Relaxed surfaces of Rb6PdGe4Cl24 (C2/m)

Miller indices refer to the conventional cell with roughly a = 11.9 Å, b = 7.0 Å, c = 24.4 Å, beta = 98.3°. A slab's termination, or an adsorbate's site, needn't be the most stable one. Unless it was free, the lattice is the bulk crystal's, which may come from another functional.

A (001) slab (24 Cl, 4 Ge, 1 Pd and 6 Rb atoms), relaxed in r2SCAN+rVV10 with the first 20 atoms held:
35
Lattice="6.8948 0 0 3.3509 6.0257 0 0 0 37.1735" pbc="T T F"
Rb 3.613 2.125 13.485
Cl 7.085 2.29 13.633
Cl 5.444 5.079 13.633
Pd 7.214 4.243 14.864
Cl 3.992 0.17 16.096
Cl 2.089 3.406 16.096
Rb 0.569 0.335 16.243
Rb 7.59 4.464 18.987
Cl 2.37 1.394 19.118
Cl 6.014 1.389 19.097
Cl 4.136 4.581 19.097
Ge 0.768 0.452 20.458
Cl 9.365 5.508 21.732
Cl 7.628 2.333 21.779
Rb 4.176 2.456 21.756
Cl 5.746 5.533 21.779
Cl 7.527 4.427 24.603
Cl 5.865 1.409 24.949
Cl 4.082 4.441 24.949
Ge 9.168 5.392 25.502
Cl 3.453 0.122 7.945
Cl 1.785 2.958 7.945
Rb 0.001 0 8.022
Cl 5.058 2.974 7.976
Ge 3.419 2.011 9.255
Cl 1.822 1.072 10.608
Cl 5.066 1.077 10.628
Cl 3.403 3.904 10.628
Rb 6.841 4.023 10.739
Cl 2.431 1.43 26.362
Cl 8.973 5.277 27.608
Ge 2.211 1.3 28.464
Cl 7.304 2.245 29.033
Cl 5.512 5.293 29.033
Cl 3.834 2.255 29.425

A (001) slab (24 Cl, 4 Ge, 1 Pd and 6 Rb atoms), relaxed in r2SCAN+rVV10:
35
Lattice="6.8948 0 0 3.3509 6.0257 0 0 0 41.3924" pbc="T T F"
Cl 5.575 3.279 7.896
Ge 5.29 3.111 9.985
Cl 5.211 1.059 10.498
Cl 3.458 4.04 10.498
Cl 6.886 4.05 10.989
Rb 0.011 0.006 13.804
Cl 3.452 0.126 13.788
Cl 1.788 2.955 13.788
Cl 5.06 2.976 13.817
Ge 3.419 2.011 15.102
Cl 1.82 1.071 16.448
Cl 5.072 1.077 16.461
Cl 3.406 3.91 16.461
Rb 6.843 4.025 16.578
Rb 3.614 2.125 19.317
Cl 7.083 2.289 19.467
Cl 5.443 5.078 19.467
Pd 7.214 4.243 20.696
Cl 3.994 0.171 21.926
Cl 2.09 3.407 21.926
Rb 0.568 0.334 22.075
Rb 7.585 4.461 24.814
Cl 2.362 1.389 24.944
Cl 6.004 1.383 24.931
Cl 4.127 4.576 24.931
Ge 0.763 0.449 26.29
Cl 7.625 2.333 27.605
Rb 4.171 2.453 27.588
Cl 5.745 5.53 27.605
Cl 9.368 5.51 27.575
Cl 7.542 4.435 30.403
Cl 5.866 1.401 30.894
Cl 4.075 4.446 30.894
Ge 9.138 5.374 31.408
Cl 8.853 5.207 33.497

A (101) slab (72 Cl, 12 Ge, 3 Pd and 18 Rb atoms), relaxed in r2SCAN+rVV10:
105
Lattice="6.9906 0 0 0 28.6007 0 0 0 33.0963" pbc="T T F"
Cl 0 6.485 7.433
Cl 1.735 9.421 7.866
Cl 5.256 9.421 7.866
Cl 1.661 13.197 8.145
Cl 5.33 13.197 8.145
Ge 0 8.354 8.432
Cl 0 15.908 8.921
Rb 3.495 15.996 9.039
Ge 0 13.733 9.601
Cl 1.886 18.627 10.333
Cl 5.104 18.627 10.333
Cl 0 8.004 10.517
Rb 3.495 11.532 10.488
Cl 0 11.573 10.454
Cl 1.635 14.272 11.229
Cl 5.355 14.272 11.229
Rb 0 21.03 11.354
Pd 3.495 19.041 11.927
Cl 1.653 23.913 12.026
Cl 5.337 23.913 12.026
Cl 0 1.566 12.065
Rb 0 16.907 12.442
Cl 3.495 2.99 12.599
Cl 0 26.677 12.567
Rb 3.495 26.586 12.711
Cl 1.769 5.939 12.907
Cl 5.222 5.939 12.907
Cl 1.857 9.702 13.028
Cl 5.134 9.702 13.028
Ge 3.495 4.896 13.54
Cl 1.868 19.46 13.524
Cl 5.123 19.46 13.524
Ge 0 24.579 13.526
Cl 3.495 12.437 13.738
Rb 0 12.628 13.709
Ge 0 1.447 14.174
Cl 0 22.477 14.428
Ge 3.495 10.294 14.518
Rb 3.495 22.238 14.484
Cl 1.736 0.452 14.876
Cl 5.255 0.452 14.876
Cl 0 3.4 14.984
Cl 1.619 15.364 14.954
Cl 5.372 15.364 14.954
Cl 1.626 25.223 15.036
Cl 5.365 25.223 15.036
Cl 3.495 8.152 15.416
Rb 0 8.138 15.453
Cl 3.495 4.597 15.63
Rb 3.495 17.905 15.993
Cl 1.853 10.888 16.071
Cl 5.138 10.888 16.071
Pd 0 15.797 16.548
Cl 1.853 20.707 17.026
Cl 5.138 20.707 17.026
Rb 3.495 13.69 17.103
Cl 3.495 26.997 17.467
Rb 0 23.456 17.643
Cl 3.495 23.442 17.68
Cl 1.626 6.372 18.061
Cl 5.365 6.372 18.061
Cl 1.619 16.231 18.143
Cl 5.372 16.231 18.143
Cl 0 28.194 18.112
Cl 1.736 2.542 18.221
Cl 5.255 2.542 18.221
Rb 3.495 9.356 18.613
Ge 3.495 21.3 18.578
Cl 0 9.118 18.668
Ge 0 1.547 18.922
Rb 0 18.967 19.387
Cl 3.495 19.157 19.358
Ge 0 7.015 19.57
Cl 1.868 12.135 19.572
Cl 5.123 12.135 19.572
Ge 3.495 26.698 19.556
Cl 1.857 21.893 20.068
Cl 5.134 21.893 20.068
Cl 1.769 25.656 20.189
Cl 5.222 25.656 20.189
Rb 3.495 5.009 20.385
Cl 3.495 0.004 20.498
Cl 0 4.917 20.53
Rb 0 14.688 20.654
Cl 0 1.428 21.031
Cl 1.653 7.682 21.07
Cl 5.337 7.682 21.07
Pd 3.495 12.553 21.17
Rb 0 10.564 21.742
Cl 1.635 17.323 21.867
Cl 5.355 17.323 21.867
Cl 0 20.022 22.642
Rb 3.495 20.063 22.609
Cl 0 23.59 22.58
Cl 1.886 12.967 22.763
Cl 5.104 12.967 22.763
Ge 0 17.862 23.495
Rb 3.495 15.599 24.057
Cl 0 15.686 24.175
Ge 0 23.241 24.664
Cl 1.661 18.398 24.951
Cl 5.33 18.398 24.951
Cl 1.735 22.174 25.231
Cl 5.256 22.174 25.231
Cl 0 25.109 25.663

A (201) slab (72 Cl, 12 Ge, 3 Pd and 18 Rb atoms), relaxed in r2SCAN+rVV10:
105
Lattice="6.9906 0 0 3.4953 25.8887 0 0 0 30.88" pbc="T T F"
Cl 1.834 12.905 7.764
Cl 5.156 12.905 7.764
Cl 3.495 15.719 7.96
Cl 6.991 4.511 8.084
Rb 6.991 15.833 8.061
Cl 1.769 9.176 8.255
Cl 5.222 9.176 8.255
Cl 3.495 6.211 8.438
Cl 5.381 18.678 8.774
Cl 8.6 18.678 8.774
Ge 3.495 8.251 9.048
Ge 3.495 13.733 9.077
Cl 6.991 1.148 9.297
Rb 3.495 21.256 9.273
Cl 5.152 24.218 9.334
Cl 8.829 24.218 9.334
Rb 3.495 1.104 9.462
Ge 6.991 4.815 10.175
Pd 6.991 19.419 10.245
Cl 3.495 11.793 10.357
Rb 6.991 11.787 10.416
Cl 6.991 6.885 10.597
Cl 5.128 14.601 10.559
Cl 8.853 14.601 10.559
Ge 3.495 25.179 10.66
Cl 1.739 3.97 11.044
Cl 5.252 3.97 11.044
Cl 3.495 8.306 11.157
Rb 3.495 17.44 11.196
Cl 5.363 20.165 11.718
Cl 8.619 20.165 11.718
Cl 1.626 0.227 12.006
Cl 5.365 0.227 12.006
Cl 3.495 23.304 11.978
Rb 6.991 23.087 12.083
Cl 1.636 10.49 13.25
Cl 5.354 10.49 13.25
Rb 3.495 13.505 13.332
Cl 6.991 13.32 13.397
Cl 3.495 2.469 13.971
Cl 1.729 6.735 13.962
Cl 5.262 6.735 13.962
Cl 5.114 16.447 13.97
Cl 8.867 16.447 13.97
Cl 6.991 3.793 14.309
Rb 6.991 19.16 14.456
Ge 6.991 11.373 14.595
Ge 6.991 5.853 14.809
Cl 5.347 22.127 14.892
Cl 8.634 22.127 14.892
Rb 3.495 24.957 14.923
Cl 6.991 24.938 14.975
Pd 3.495 17.202 15.44
Cl 6.991 9.465 15.905
Rb 3.495 9.446 15.957
Cl 5.347 12.276 15.988
Cl 8.634 12.276 15.988
Ge 3.495 2.662 16.071
Ge 6.991 23.03 16.285
Rb 6.991 15.243 16.424
Cl 3.495 4.721 16.571
Cl 1.766 1.779 16.918
Cl 5.224 1.779 16.918
Cl 6.991 6.045 16.909
Cl 5.114 17.956 16.91
Cl 8.867 17.956 16.91
Rb 3.495 20.898 17.547
Cl 6.991 21.083 17.483
Cl 5.355 23.913 17.63
Cl 8.627 23.913 17.63
Rb 6.991 11.316 18.797
Cl 1.87 8.287 18.874
Cl 5.121 8.287 18.874
Cl 3.495 11.099 18.902
Cl 5.363 14.238 19.162
Cl 8.619 14.238 19.162
Cl 6.991 0.209 19.723
Rb 3.495 16.963 19.684
Cl 1.756 4.545 19.836
Cl 5.234 4.545 19.836
Ge 3.495 9.224 20.22
Cl 3.495 1.629 20.283
Cl 5.128 19.802 20.321
Cl 8.853 19.802 20.321
Cl 3.495 22.61 20.523
Rb 6.991 22.617 20.464
Pd 6.991 14.985 20.635
Ge 3.495 3.699 20.705
Rb 6.991 7.411 21.418
Cl 1.838 10.185 21.546
Cl 5.152 10.185 21.546
Cl 3.495 7.367 21.583
Rb 3.495 13.147 21.607
Ge 6.991 0.264 21.832
Ge 3.495 20.67 21.803
Cl 5.381 15.725 22.105
Cl 8.6 15.725 22.105
Cl 6.991 2.303 22.442
Cl 5.222 25.227 22.625
Cl 8.76 25.227 22.625
Cl 3.495 4.004 22.796
Rb 6.991 18.57 22.819
Cl 3.495 18.685 22.92
Cl 5.156 21.498 23.116
Cl 8.825 21.498 23.116

A (100) slab (48 Cl, 8 Ge, 2 Pd and 12 Rb atoms), relaxed in r2SCAN+rVV10:
70
Lattice="6.9906 0 0 0 24.3536 0 0 0 30.0106" pbc="T T F"
Cl 0 9.543 7.783
Cl 0 6.41 9.621
Rb 3.495 6.389 9.794
Ge 0 10.269 9.774
Cl 0 12.377 9.759
Cl 1.651 3.66 10.272
Cl 5.339 3.66 10.272
Cl 1.738 9.59 10.78
Cl 5.253 9.59 10.78
Rb 0 0.739 10.866
Cl 0 19.303 11.032
Cl 1.882 22.433 10.975
Cl 5.108 22.433 10.975
Rb 3.495 19.497 11.106
Ge 0 4.894 11.359
Cl 1.66 16.531 11.579
Cl 5.33 16.531 11.579
Pd 3.495 23.503 12.227
Cl 1.627 6.103 12.465
Cl 5.363 6.103 12.465
Ge 0 17.675 12.629
Cl 0 3.352 13.055
Cl 1.733 13.067 13.074
Cl 5.258 13.067 13.074
Rb 3.495 3.198 13.233
Cl 1.872 0.23 13.479
Cl 5.119 0.23 13.479
Rb 0 21.825 13.621
Cl 1.634 18.898 13.828
Cl 5.356 18.898 13.828
Cl 3.495 8.772 13.917
Cl 0 10.261 14.017
Ge 0 12.381 14.077
Cl 0 16.14 14.378
Rb 3.495 16.143 14.45
Rb 0 5.636 15.561
Cl 3.495 5.638 15.633
Ge 3.495 9.397 15.933
Cl 3.495 11.518 15.994
Cl 0 13.007 16.094
Cl 1.861 2.88 16.183
Cl 5.13 2.88 16.183
Rb 3.495 24.307 16.389
Cl 1.623 21.548 16.532
Cl 5.367 21.548 16.532
Rb 0 18.581 16.778
Cl 1.763 8.711 16.936
Cl 5.228 8.711 16.936
Cl 3.495 18.427 16.955
Ge 3.495 4.104 17.382
Cl 1.868 15.675 17.546
Cl 5.123 15.675 17.546
Pd 0 22.629 17.784
Cl 1.835 5.247 18.432
Cl 5.156 5.247 18.432
Ge 3.495 16.884 18.651
Rb 0 2.281 18.904
Cl 3.495 2.475 18.979
Cl 1.613 23.699 19.036
Cl 5.377 23.699 19.036
Rb 3.495 21.039 19.145
Cl 1.757 12.188 19.231
Cl 5.233 12.188 19.231
Cl 1.844 18.119 19.739
Cl 5.147 18.119 19.739
Ge 3.495 11.509 20.236
Rb 0 15.389 20.217
Cl 3.495 9.402 20.251
Cl 3.495 15.369 20.39
Cl 3.495 12.235 22.227

A (11-2) slab (48 Cl, 8 Ge, 2 Pd and 12 Rb atoms), relaxed in r2SCAN+rVV10 with the first 20 atoms held:
70
Lattice="6.8948 0 0 -3.2248 26.1948 0 0 0 27.4986" pbc="T T F"
Ge 1.955 10.237 11.909
Ge -1.636 13.595 12.591
Cl 0.006 14.801 13.127
Cl 3.451 14.478 13.249
Cl 2.151 6.814 13.493
Cl 5.427 6.867 13.498
Cl 5.441 11.698 13.515
Rb 0.376 3.88 13.609
Rb 0.069 24.096 13.614
Cl 3.817 4.026 13.674
Cl 3.541 24.296 13.708
Cl 1.77 0.805 13.77
Rb 3.357 18.193 13.824
Cl -1.732 21.037 13.766
Cl 1.519 21.058 13.763
Cl -0.095 18.22 13.946
Cl 2.002 10.528 14.005
Ge 3.8 6.022 14.885
Pd 0 0 15.022
Ge -0.13 20.173 15.158
Cl 2.084 4.502 7.968
Cl 5.675 4.456 7.976
Cl 0.465 1.654 8.132
Cl 0.334 21.96 8.139
Rb 3.926 1.566 8.228
Cl -1.828 18.692 8.221
Cl 1.807 18.681 8.191
Rb 3.731 21.825 8.168
Cl 2.213 24.688 8.243
Cl 3.425 15.835 8.41
Rb -0.038 15.952 8.539
Ge 0.447 3.667 9.301
Pd 0.433 23.849 9.466
Ge 3.406 17.833 9.579
Cl 5.209 13.303 10.489
Cl 0.408 5.61 10.565
Cl 2.04 2.793 10.746
Rb 3.853 5.578 10.656
Cl -1.359 23.044 10.696
Cl 5.711 2.766 10.764
Cl 3.393 19.825 10.795
Cl 0.526 25.728 10.814
Rb -0.043 19.995 10.909
Rb -2.92 25.963 10.902
Cl 1.76 12.146 11.001
Cl -1.865 17.035 11.023
Cl 1.784 17.009 11.005
Cl 3.754 9.367 11.215
Cl 0.317 9.035 11.357
Rb 0.335 7.927 16.007
Cl 3.78 8.002 16.085
Cl 1.852 15.736 16.092
Cl 0.102 1.894 16.338
Rb 3.577 2.053 16.31
Cl 2.158 5.147 16.266
Cl 5.409 5.161 16.275
Rb 3.299 22.279 16.304
Cl 1.886 25.375 16.26
Cl -0.145 22.184 16.354
Cl -1.753 19.328 16.519
Cl 1.537 19.389 16.524
Cl -1.587 14.36 16.581
Cl 0.332 11.517 16.928
Cl 3.815 11.28 17.144
Ge -1.429 12.518 17.596
Ge 1.878 16.031 18.196
Cl 3.47 17.292 18.755
Cl 0.037 16.797 18.864
Cl 2.184 14.118 19.075
Cl -1.289 12.813 19.679

A (110) slab (48 Cl, 8 Ge, 2 Pd and 12 Rb atoms), relaxed in r2SCAN+rVV10:
70
Lattice="6.8948 0 0 -3.0319 24.1641 0 0 0 31.3816" pbc="T T F"
Cl 3.364 16.991 8.204
Rb -0.081 17.048 8.375
Cl -1.424 13.774 8.665
Cl -1.876 19.633 9.284
Cl 1.763 19.653 9.259
Ge 3.353 18.267 10.136
Cl 5.515 10.978 10.646
Rb 3.693 22.454 10.608
Cl 0.293 22.626 10.638
Ge 5.247 13.073 10.671
Cl -1.931 16.904 11.065
Cl 1.721 16.914 11.059
Cl 3.301 13.525 11.356
Cl -0.181 13.978 11.884
Cl 5.231 0.828 11.959
Cl 3.354 19.524 12.1
Rb -0.086 19.609 12.263
Pd 0.411 23.706 12.676
Rb 3.763 3.559 13.307
Cl 0.311 3.674 13.259
Cl -1.389 22.443 13.411
Cl 3.693 9.211 13.497
Cl 0.255 9.568 13.666
Rb 3.307 16.707 14.127
Cl -0.147 16.674 14.203
Cl 5.535 6.261 14.344
Cl 1.94 6.293 14.364
Ge 5.31 10.036 14.574
Cl 5.09 12.147 14.629
Cl 3.552 0.605 14.731
Cl 1.738 13.491 14.801
Rb 0.105 0.776 14.903
Ge 0.303 4.96 15.199
Cl -1.762 19.293 15.27
Cl 1.471 19.302 15.271
Cl 1.889 3.537 16.112
Cl 5.55 3.529 16.111
Ge -0.177 17.87 16.183
Rb 0.021 22.055 16.478
Cl 5.283 9.339 16.581
Cl 3.469 22.226 16.651
Cl 1.931 10.684 16.753
Ge 1.711 12.795 16.808
Cl -1.814 16.537 17.018
Cl 1.486 16.569 17.037
Cl 0.273 6.156 17.179
Rb 3.714 6.124 17.254
Cl -0.128 13.262 17.716
Cl 3.328 13.619 17.884
Cl 1.515 0.387 17.971
Cl -0.185 19.156 18.123
Rb 3.258 19.271 18.074
Pd 3.578 23.288 18.706
Rb 0.212 3.221 19.119
Cl 3.667 3.306 19.281
Cl 1.79 22.002 19.423
Cl 0.308 8.852 19.498
Cl 3.72 9.305 20.026
Cl 2.057 5.926 20.316
Cl 5.3 5.916 20.323
Cl 6.728 0.204 20.743
Ge 1.774 9.757 20.711
Cl 1.506 11.852 20.735
Rb 3.328 0.376 20.773
Ge 3.668 4.564 21.246
Cl 2.002 3.197 22.098
Cl 5.258 3.178 22.123
Cl 1.55 9.056 22.716
Rb 0.207 5.782 23.007
Cl 3.657 5.839 23.177
